Relaxed surfaces of CaSr2Ni4 (R-3m)

Miller indices refer to the conventional cell with roughly a = 4.0 Å, c = 35.9 Å. A slab's termination, or an adsorbate's site, needn't be the most stable one. Unless it was free, the lattice is the bulk crystal's, which may come from another functional.

A (0001) slab (1 Ca, 4 Ni and 2 Sr atoms), relaxed in RPBE:
7
Lattice="3.9534 0 0 -1.9767 3.4237 0 0 0 23.6549" pbc="T T F"
Sr 0 0 7.638
Ni 1.977 1.141 9.707
Ni 0 2.282 9.709
Ca 0 0 11.827
Ni 1.977 1.141 13.945
Ni 0 2.282 13.948
Sr 0 0 16.017

A (0001) slab with H added as an adsorbate (3 Ca, 1 H, 12 Ni and 6 Sr atoms), relaxed in RPBE with the first 12 atoms held:
22
Lattice="0 6.8474 0 -5.93 3.4237 0 0 0 23.6549" pbc="T T F"
Sr 0 0 6.388
Sr -1.977 3.424 6.388
Sr -3.953 6.847 6.388
Ni -1.977 1.141 8.457
Ni -3.953 2.282 8.459
Ni 0 2.282 8.459
Ni -3.953 4.565 8.457
Ni 0 4.565 8.457
Ni -1.977 5.706 8.459
Ca 0 0 10.577
Ca -1.977 3.424 10.577
Ca -3.953 6.847 10.577
Ni -1.977 1.141 12.585
Ni -3.957 2.285 12.684
Ni -3.953 4.565 12.726
Ni 0 4.565 12.726
Ni -5.926 5.708 12.684
Ni -1.977 5.702 12.684
Sr -0.098 0.056 14.783
Sr -1.977 3.311 14.783
Sr -3.856 6.904 14.783
H -1.977 1.141 16.049

A (0001) slab with CO added as an adsorbate (1 C, 3 Ca, 12 Ni, 1 O and 6 Sr atoms), relaxed in RPBE with the first 12 atoms held:
23
Lattice="0 6.8474 0 -5.93 3.4237 0 0 0 23.6549" pbc="T T F"
Sr 0 0 6.388
Sr -1.977 3.424 6.388
Sr -3.953 6.847 6.388
Ni -1.977 1.141 8.457
Ni -3.953 2.282 8.459
Ni 0 2.282 8.459
Ni -3.953 4.565 8.457
Ni 0 4.565 8.457
Ni -1.977 5.706 8.459
Ca 0 0 10.577
Ca -1.977 3.424 10.577
Ca -3.953 6.847 10.577
Ni -3.954 4.565 12.64
Ni -1.978 1.143 12.705
Ni -0.004 2.285 12.687
Ni -0.001 4.566 12.706
Ni -1.975 5.708 12.689
Ni -3.954 9.128 12.689
Sr -2.018 3.447 14.764
Sr -5.892 3.452 14.757
Sr -3.958 6.8 14.757
C -4.028 4.606 16.873
O -4.002 4.585 18.047

A (0001) slab with CO added as an adsorbate (1 C, 3 Ca, 12 Ni, 1 O and 6 Sr atoms), relaxed in RPBE with the first 12 atoms held:
23
Lattice="0 6.8474 0 -5.93 3.4237 0 0 0 23.6549" pbc="T T F"
Sr 0 0 6.388
Sr -1.977 3.424 6.388
Sr -3.953 6.847 6.388
Ni -1.977 1.141 8.457
Ni -3.953 2.282 8.459
Ni 0 2.282 8.459
Ni -3.953 4.565 8.457
Ni 0 4.565 8.457
Ni -1.977 5.706 8.459
Ca 0 0 10.577
Ca -1.977 3.424 10.577
Ca -3.953 6.847 10.577
Ni -1.979 1.143 12.69
Ni -3.951 2.281 12.691
Ni 0 2.286 12.691
Ni -3.951 4.567 12.69
Ni 0 4.562 12.69
Ni -1.979 5.705 12.691
Sr 0 0 14.727
Sr -1.977 3.424 14.763
Sr -3.953 6.847 14.763
C 0 0 17.549
O 0 0 18.705
